Relaxed surfaces of Sc35GeN32 (P4/mmm)

Miller indices refer to the conventional cell with roughly a = 4.5 Å, c = 40.5 Å. A slab's termination, or an adsorbate's site, needn't be the most stable one. Unless it was free, the lattice is the bulk crystal's, which may come from another functional.

A (101) slab (3 Ge, 96 N and 105 Sc atoms), relaxed in r2SCAN with the first 105 atoms held:
204
Lattice="4.4864 0 0 0 40.7422 0 0 0 30.0222" pbc="T T F"
N 0 19.63 11.66
Sc 2.243 19.63 11.66
Ge 2.243 40.001 11.66
Sc 0 1.507 11.909
Sc 0 21.866 11.908
N 2.243 21.869 11.908
N 0 3.646 12.146
Sc 2.243 3.828 12.166
N 0 24.109 12.156
Sc 2.243 24.1 12.155
N 2.243 5.935 12.4
Sc 0 5.995 12.406
Sc 0 26.334 12.403
N 2.243 26.35 12.405
N 0 8.177 12.648
Sc 2.243 28.565 12.65
Sc 2.243 8.225 12.653
N 0 28.592 12.653
Sc 0 10.449 12.9
N 2.243 10.422 12.897
Sc 0 30.797 12.897
N 2.243 30.837 12.902
N 0 12.664 13.145
Sc 2.243 12.68 13.147
Sc 2.243 33.018 13.143
N 0 33.088 13.151
Sc 0 14.913 13.394
N 2.243 14.904 13.393
Sc 0 35.278 13.394
N 2.243 35.368 13.404
N 0 17.144 13.642
Sc 2.243 17.148 13.642
Sc 2.243 37.507 13.641
N 0 37.627 13.654
Sc 0 19.383 13.89
N 2.243 19.383 13.89
Sc 0 39.754 13.89
N 0 1.139 14.125
Sc 2.243 1.26 14.139
N 0 21.622 14.138
Sc 2.243 21.618 14.137
N 2.243 3.399 14.376
Sc 0 3.488 14.386
Sc 0 23.853 14.385
N 2.243 23.862 14.386
N 0 5.678 14.628
Sc 2.243 5.748 14.636
N 0 26.103 14.634
Sc 2.243 26.086 14.632
N 2.243 7.929 14.878
Sc 0 7.969 14.882
Sc 0 28.317 14.88
N 2.243 28.344 14.882
N 0 10.174 15.126
Sc 2.243 10.202 15.129
Sc 2.243 30.541 15.126
N 0 30.59 15.131
Sc 0 12.432 15.377
N 2.243 12.417 15.375
Sc 0 32.771 15.373
N 2.243 32.831 15.38
N 0 14.657 15.623
Sc 2.243 14.666 15.624
Sc 2.243 34.938 15.613
N 0 35.121 15.633
Sc 0 16.901 15.872
N 2.243 16.897 15.871
Sc 0 37.26 15.87
N 0 19.136 16.119
Sc 2.243 19.136 16.119
Ge 2.243 39.507 16.119
Sc 0 1.013 16.368
Sc 0 21.372 16.367
N 2.243 21.375 16.367
N 0 3.152 16.605
Sc 2.243 3.334 16.625
N 0 23.615 16.615
Sc 2.243 23.606 16.614
N 2.243 5.441 16.859
Sc 0 5.501 16.866
Sc 0 25.84 16.862
N 2.243 25.856 16.864
N 0 7.682 17.107
Sc 2.243 7.731 17.113
N 0 28.098 17.112
Sc 2.243 28.07 17.109
N 2.243 9.928 17.356
Sc 0 9.955 17.359
Sc 0 30.303 17.356
N 2.243 30.343 17.361
N 0 12.17 17.604
Sc 2.243 12.186 17.606
Sc 2.243 32.524 17.602
N 0 32.594 17.61
Sc 0 14.419 17.854
N 2.243 14.41 17.853
Sc 0 34.784 17.853
N 2.243 34.873 17.863
N 0 16.65 18.101
Sc 2.243 16.654 18.101
Sc 2.243 37.013 18.1
N 0 37.133 18.113
Sc 0 18.889 18.349
N 2.243 18.889 18.349
Sc 0 39.26 18.349
Sc 0 2.108 7.553
N 0 4.108 7.698
Sc 2.243 4.38 7.783
N 2.243 6.435 7.969
Sc 0 6.552 8.024
N 0 8.669 8.218
Sc 2.243 8.753 8.257
N 2.243 10.914 8.469
Sc 0 10.966 8.498
N 0 13.155 8.719
Sc 2.243 13.187 8.741
Sc 0 15.413 8.987
N 2.243 15.397 8.969
N 0 17.64 9.221
Sc 2.243 17.642 9.236
Sc 0 19.872 9.489
N 2.243 19.88 9.474
Sc 0 40.244 9.564
N 0 1.603 9.669
N 0 22.119 9.725
Sc 2.243 22.103 9.738
Sc 2.243 1.751 9.756
N 2.243 3.942 9.889
Sc 0 3.996 9.969
Sc 0 24.334 9.985
N 2.243 24.36 9.972
N 0 6.205 10.147
Sc 2.243 6.252 10.197
N 0 26.602 10.218
Sc 2.243 26.563 10.233
Sc 0 8.475 10.437
N 2.243 8.454 10.4
Sc 0 28.788 10.481
N 2.243 28.844 10.465
N 0 10.689 10.648
Sc 2.243 10.703 10.674
Sc 2.243 31.004 10.726
N 0 31.088 10.706
Sc 0 12.932 10.917
N 2.243 12.926 10.896
Sc 0 33.217 10.98
N 2.243 33.319 10.957
N 0 15.161 11.145
Sc 2.243 15.164 11.162
Sc 2.243 35.364 11.186
N 0 35.612 11.163
Sc 0 17.396 11.412
N 2.243 17.396 11.394
Sc 0 37.67 11.479
N 0 0.67 18.476
N 0 21.124 18.615
Sc 2.243 21.124 18.598
Sc 2.243 0.836 18.674
N 2.243 2.896 18.816
Sc 0 3.028 18.764
Sc 0 23.357 18.849
N 2.243 23.362 18.865
N 0 5.172 19.047
Sc 2.243 5.275 19.053
N 0 25.6 19.113
Sc 2.243 25.589 19.096
N 2.243 7.42 19.3
Sc 0 7.494 19.281
Sc 0 27.819 19.342
N 2.243 27.84 19.362
N 0 9.67 19.544
Sc 2.243 9.724 19.531
Sc 2.243 30.04 19.584
N 0 30.081 19.605
N 2.243 11.914 19.79
Sc 0 11.953 19.776
Sc 0 32.271 19.829
N 2.243 32.331 19.853
N 0 14.157 20.037
Sc 2.243 14.184 20.024
Sc 2.243 34.433 20.049
N 0 34.608 20.083
Sc 0 16.417 20.272
N 2.243 16.399 20.284
Ge 2.243 38.502 20.411
N 0 18.638 20.534
Sc 2.243 18.649 20.52
Sc 0 36.891 20.483
Sc 0 20.88 20.773
N 2.243 20.88 20.787
N 0 23.123 21.04
Sc 2.243 23.111 21.024
Sc 0 25.343 21.272
N 2.243 25.367 21.289
N 0 27.606 21.539
Sc 2.243 27.57 21.519
Sc 0 29.805 21.763
N 2.243 29.855 21.78
Sc 2.243 32.01 22.017
N 0 32.063 22.03
Sc 0 34.286 22.209
N 2.243 34.375 22.235
N 0 36.394 22.508
Sc 2.243 36.402 22.647

A (101) slab (3 Ge, 96 N and 105 Sc atoms), relaxed in r2SCAN with the first 74 atoms held:
204
Lattice="4.4864 0 0 0 40.7422 0 0 0 28.0297" pbc="T T F"
N 0 19.63 11.661
Sc 2.243 19.63 11.661
Ge 2.243 40.001 11.661
Sc 0 1.507 11.91
Sc 0 21.866 11.909
N 2.243 21.869 11.91
N 0 3.646 12.147
Sc 2.243 3.828 12.168
N 0 24.109 12.158
Sc 2.243 24.1 12.157
N 2.243 5.935 12.401
Sc 0 5.995 12.408
Sc 0 26.334 12.404
N 2.243 26.35 12.406
N 0 8.177 12.649
Sc 2.243 8.225 12.655
N 0 28.592 12.654
Sc 2.243 28.565 12.651
Sc 0 10.449 12.901
N 2.243 10.422 12.898
Sc 0 30.797 12.899
N 2.243 30.837 12.903
N 0 12.664 13.147
Sc 2.243 12.68 13.148
Sc 2.243 33.018 13.145
N 0 33.088 13.153
Sc 0 14.913 13.396
N 2.243 14.904 13.395
Sc 0 35.278 13.395
N 2.243 35.368 13.405
N 0 17.144 13.643
Sc 2.243 17.148 13.643
Sc 2.243 37.507 13.642
N 0 37.627 13.655
Sc 0 19.383 13.891
N 2.243 19.383 13.891
Sc 0 39.754 13.891
N 0 1.139 14.127
Sc 2.243 1.26 14.14
N 0 21.622 14.139
Sc 2.243 21.618 14.139
N 2.243 3.399 14.377
Sc 0 3.488 14.387
Sc 0 23.853 14.386
N 2.243 23.862 14.387
N 0 5.678 14.63
Sc 2.243 5.748 14.637
N 0 26.103 14.635
Sc 2.243 26.086 14.634
N 2.243 7.929 14.879
Sc 0 7.969 14.883
Sc 0 28.317 14.881
N 2.243 28.344 14.884
N 0 10.174 15.128
Sc 2.243 10.202 15.131
Sc 2.243 30.541 15.127
N 0 30.59 15.133
Sc 0 12.432 15.378
N 2.243 12.417 15.376
Sc 0 32.771 15.374
N 2.243 32.831 15.381
N 0 14.657 15.624
Sc 2.243 14.666 15.625
Sc 2.243 34.938 15.614
N 0 35.121 15.635
Sc 0 16.901 15.873
N 2.243 16.897 15.872
Sc 0 37.26 15.872
N 0 19.136 16.121
Sc 2.243 19.136 16.121
Ge 2.243 39.507 16.121
Sc 0 1.013 16.37
Sc 0 21.372 16.368
N 2.243 21.375 16.369
N 2.243 22.632 7.438
Sc 0 22.66 7.439
Sc 0 2.119 7.556
N 0 4.126 7.696
Sc 2.243 4.382 7.782
N 0 24.697 7.753
Sc 2.243 24.701 7.775
N 2.243 6.438 7.972
Sc 0 6.547 8.024
Sc 0 26.894 8.016
N 2.243 26.923 7.995
N 0 8.667 8.22
N 0 29.121 8.241
Sc 2.243 8.746 8.258
Sc 2.243 29.083 8.255
N 2.243 10.907 8.471
Sc 0 10.955 8.499
Sc 0 31.291 8.497
N 2.243 31.355 8.478
N 0 13.142 8.723
Sc 2.243 13.17 8.743
Sc 2.243 33.491 8.729
N 0 33.584 8.728
Sc 0 15.385 8.991
N 2.243 15.37 8.974
Sc 0 35.71 9.02
N 2.243 35.844 8.973
N 0 17.602 9.234
Sc 2.243 37.883 9.2
Sc 2.243 17.603 9.252
N 0 38.078 9.316
Sc 0 19.767 9.505
N 2.243 19.781 9.494
Sc 2.243 22.027 9.495
N 0 22.073 9.513
N 0 1.628 9.635
Sc 0 40.152 9.577
Sc 2.243 1.739 9.733
N 2.243 3.94 9.887
Sc 0 24.37 9.95
N 2.243 24.393 9.932
Sc 0 3.993 9.966
N 0 6.202 10.149
Sc 2.243 6.25 10.198
N 0 26.611 10.167
Sc 2.243 26.601 10.19
N 2.243 8.449 10.403
Sc 0 8.472 10.439
Sc 0 28.834 10.436
N 2.243 28.851 10.418
N 0 10.682 10.651
Sc 2.243 10.696 10.677
Sc 2.243 31.047 10.68
N 0 31.078 10.657
Sc 0 12.92 10.921
N 2.243 12.914 10.902
Sc 0 33.262 10.931
N 2.243 33.307 10.906
N 0 15.147 11.151
Sc 2.243 15.147 11.168
Sc 2.243 35.416 11.182
N 0 35.563 11.156
Sc 0 17.367 11.433
N 2.243 17.37 11.414
Sc 0 37.731 11.445
N 0 3.186 16.635
Sc 2.243 3.336 16.614
N 0 23.638 16.618
Sc 2.243 23.634 16.596
N 2.243 5.449 16.881
Sc 0 5.499 16.857
Sc 0 25.855 16.858
N 2.243 25.863 16.883
N 0 7.685 17.128
Sc 2.243 7.719 17.108
N 0 28.1 17.135
Sc 2.243 28.082 17.106
Sc 0 30.311 17.349
Sc 0 9.937 17.353
N 2.243 9.92 17.372
N 2.243 30.336 17.388
N 0 12.149 17.611
Sc 2.243 12.161 17.596
Sc 2.243 32.538 17.591
N 0 32.581 17.645
Sc 0 14.396 17.842
Sc 0 34.826 17.834
N 2.243 14.391 17.863
N 2.243 34.852 17.905
Sc 2.243 37.081 17.923
N 0 37.097 18.024
N 0 16.61 18.098
Sc 2.243 16.63 18.08
N 0 0.69 18.492
N 2.243 18.935 18.517
Sc 0 18.972 18.536
N 0 21.228 18.538
Sc 2.243 21.234 18.524
Sc 0 39.316 18.501
Sc 2.243 0.852 18.7
N 2.243 2.906 18.821
Sc 0 3.043 18.773
Sc 0 23.397 18.777
N 2.243 23.411 18.798
Sc 2.243 25.613 19.038
N 0 5.177 19.056
Sc 2.243 5.274 19.061
N 0 25.649 19.061
N 2.243 7.414 19.304
Sc 0 7.481 19.289
Sc 0 27.827 19.285
N 2.243 27.885 19.315
N 0 9.65 19.548
Sc 2.243 9.697 19.535
Sc 2.243 30.039 19.53
N 0 30.136 19.573
Sc 0 11.907 19.774
N 2.243 11.881 19.786
Sc 0 32.257 19.763
N 2.243 32.392 19.818
N 0 14.08 20.032
Sc 2.243 14.101 20.015
Sc 2.243 34.435 20.008
N 0 34.747 20.107
Sc 0 36.856 20.2
Ge 2.243 38.542 20.233
Sc 0 16.298 20.255
N 2.243 16.305 20.276
Sc 2.243 18.34 20.592
N 0 18.371 20.59

A (102) slab (3 Ge, 96 N and 105 Sc atoms), relaxed in r2SCAN with the first 140 atoms held:
204
Lattice="4.4864 0 0 0 41.4767 0 0 0 32.6707" pbc="T T F"
Sc 0 0.752 11.83
N 0 21.482 11.828
Sc 2.243 21.478 11.828
Sc 0 12.212 12.072
N 2.243 12.197 12.068
N 0 2.853 12.296
Sc 2.243 3.032 12.335
Sc 0 23.673 12.314
N 2.243 23.682 12.316
N 0 14.398 12.556
Sc 2.243 14.406 12.558
Sc 0 35.139 12.557
N 2.243 35.227 12.576
N 2.243 5.102 12.794
Sc 0 5.161 12.807
N 0 25.883 12.803
Sc 2.243 25.866 12.8
Sc 0 16.601 13.044
N 2.243 16.598 13.044
Sc 2.243 37.328 13.042
N 0 37.446 13.068
N 0 7.304 13.282
Sc 2.243 7.351 13.292
Sc 0 28.059 13.286
N 2.243 28.085 13.291
N 0 18.797 13.531
Sc 2.243 18.797 13.531
Sc 0 39.536 13.531
Sc 0 9.536 13.776
N 2.243 9.51 13.771
Sc 2.243 30.243 13.77
N 0 30.291 13.78
N 0 0.149 13.994
Sc 2.243 0.267 14.02
Sc 0 20.993 14.018
N 2.243 20.997 14.018
N 0 11.711 14.259
Sc 2.243 11.728 14.262
Sc 0 32.433 14.255
N 2.243 32.492 14.268
N 2.243 2.368 14.486
Sc 0 2.455 14.505
N 0 23.197 14.506
Sc 2.243 23.188 14.504
Sc 0 13.921 14.748
N 2.243 13.912 14.746
Sc 2.243 34.562 14.727
N 0 34.741 14.766
N 0 4.607 14.982
Sc 2.243 4.676 14.997
Sc 0 25.382 14.99
N 2.243 25.398 14.994
N 0 16.112 15.234
Sc 2.243 16.116 15.235
Sc 0 36.842 15.232
N 2.243 6.819 15.472
Sc 0 6.857 15.481
N 0 27.6 15.482
Sc 2.243 27.573 15.476
Sc 0 18.312 15.721
N 2.243 18.312 15.721
Ge 2.243 39.05 15.721
N 0 9.024 15.961
Sc 2.243 9.05 15.967
Sc 0 29.766 15.962
N 2.243 29.805 15.97
N 0 20.512 16.209
Sc 2.243 20.508 16.208
Sc 0 41.258 16.21
N 2.243 11.226 16.449
Sc 2.243 31.948 16.445
Sc 0 11.242 16.452
N 0 32.017 16.46
N 0 1.883 16.676
Sc 2.243 2.062 16.716
Sc 0 22.703 16.694
N 2.243 22.712 16.696
N 0 13.427 16.936
Sc 2.243 13.436 16.938
Sc 0 34.169 16.937
N 2.243 34.256 16.956
N 2.243 4.132 17.174
Sc 0 4.191 17.187
N 0 24.912 17.184
Sc 2.243 24.896 17.18
Sc 0 15.631 17.425
N 2.243 15.627 17.424
Sc 2.243 36.357 17.422
N 0 36.475 17.448
N 0 6.333 17.662
Sc 2.243 6.381 17.673
Sc 0 27.088 17.666
N 2.243 27.114 17.672
N 0 17.827 17.911
Sc 2.243 17.827 17.911
Sc 0 38.565 17.911
Sc 2.243 29.272 18.15
N 2.243 8.539 18.151
Sc 0 8.565 18.157
N 0 29.32 18.16
Sc 0 20.023 18.398
N 2.243 20.026 18.399
N 0 40.655 18.374
Sc 2.243 40.773 18.4
N 0 10.741 18.639
Sc 2.243 10.757 18.642
Sc 0 31.463 18.635
N 2.243 31.522 18.648
N 2.243 1.397 18.866
Sc 0 1.485 18.885
N 0 22.226 18.886
Sc 2.243 22.218 18.884
N 2.243 12.942 19.126
Sc 0 12.95 19.128
Sc 2.243 33.591 19.107
N 0 33.771 19.146
N 0 3.636 19.362
Sc 2.243 3.705 19.377
Sc 0 24.412 19.37
N 2.243 24.427 19.374
N 0 15.142 19.614
Sc 2.243 15.146 19.615
Sc 0 35.872 19.612
N 2.243 5.848 19.852
Sc 0 5.887 19.861
N 0 26.63 19.862
Sc 2.243 26.603 19.856
Sc 0 17.341 20.101
N 2.243 17.341 20.101
Ge 2.243 38.08 20.101
N 0 8.053 20.341
Sc 2.243 8.08 20.347
Sc 0 28.796 20.342
N 2.243 28.835 20.35
N 0 19.541 20.589
Sc 2.243 19.537 20.588
Sc 0 10.271 20.832
N 2.243 10.256 20.829
N 0 31.047 20.841
Sc 2.243 30.977 20.825
Sc 0 1.735 7.599
N 0 3.724 7.931
Sc 2.243 4.002 8.04
N 2.243 6.041 8.437
Sc 0 6.163 8.505
N 0 8.249 8.926
Sc 2.243 8.333 8.976
N 2.243 10.463 9.42
Sc 0 10.512 9.456
N 0 0.999 9.605
Sc 0 40.338 9.648
Sc 2.243 1.171 9.739
N 0 12.666 9.916
Sc 2.243 12.694 9.943
N 2.243 3.361 10.086
Sc 0 3.42 10.168
Sc 0 14.884 10.428
N 2.243 14.867 10.408
N 0 5.594 10.578
Sc 2.243 5.64 10.632
N 0 17.069 10.896
Sc 2.243 17.077 10.913
Sc 0 7.829 11.113
N 2.243 7.809 11.073
Sc 0 19.27 11.395
N 2.243 19.272 11.376
Ge 2.243 40.191 11.431
N 0 10.007 11.56
Sc 2.243 10.019 11.593
Sc 0 21.72 21.069
N 2.243 21.726 21.087
N 0 12.459 21.28
Sc 2.243 12.48 21.266
Sc 0 33.208 21.27
N 2.243 33.268 21.333
Sc 2.243 23.902 21.549
N 0 23.918 21.567
Sc 0 14.672 21.747
Sc 2.243 35.557 21.696
N 2.243 14.661 21.758
N 0 35.41 21.805
Sc 0 26.093 22.033
N 2.243 26.122 22.059
N 0 16.859 22.244
Sc 2.243 16.864 22.232
N 0 28.318 22.539
Sc 2.243 28.27 22.504
Sc 0 19.053 22.72
N 2.243 19.052 22.733
N 0 21.239 23.222
Sc 2.243 21.234 23.208
Sc 0 30.52 23.188
N 2.243 30.602 23.176
Sc 2.243 32.731 23.372
N 0 32.919 23.491
Sc 0 23.413 23.686
N 2.243 23.43 23.702
Sc 0 34.905 23.774
N 0 25.586 24.185
Sc 2.243 25.568 24.166
Sc 0 27.735 24.641
N 2.243 27.773 24.667
Sc 2.243 29.739 25.196
N 0 29.79 25.175
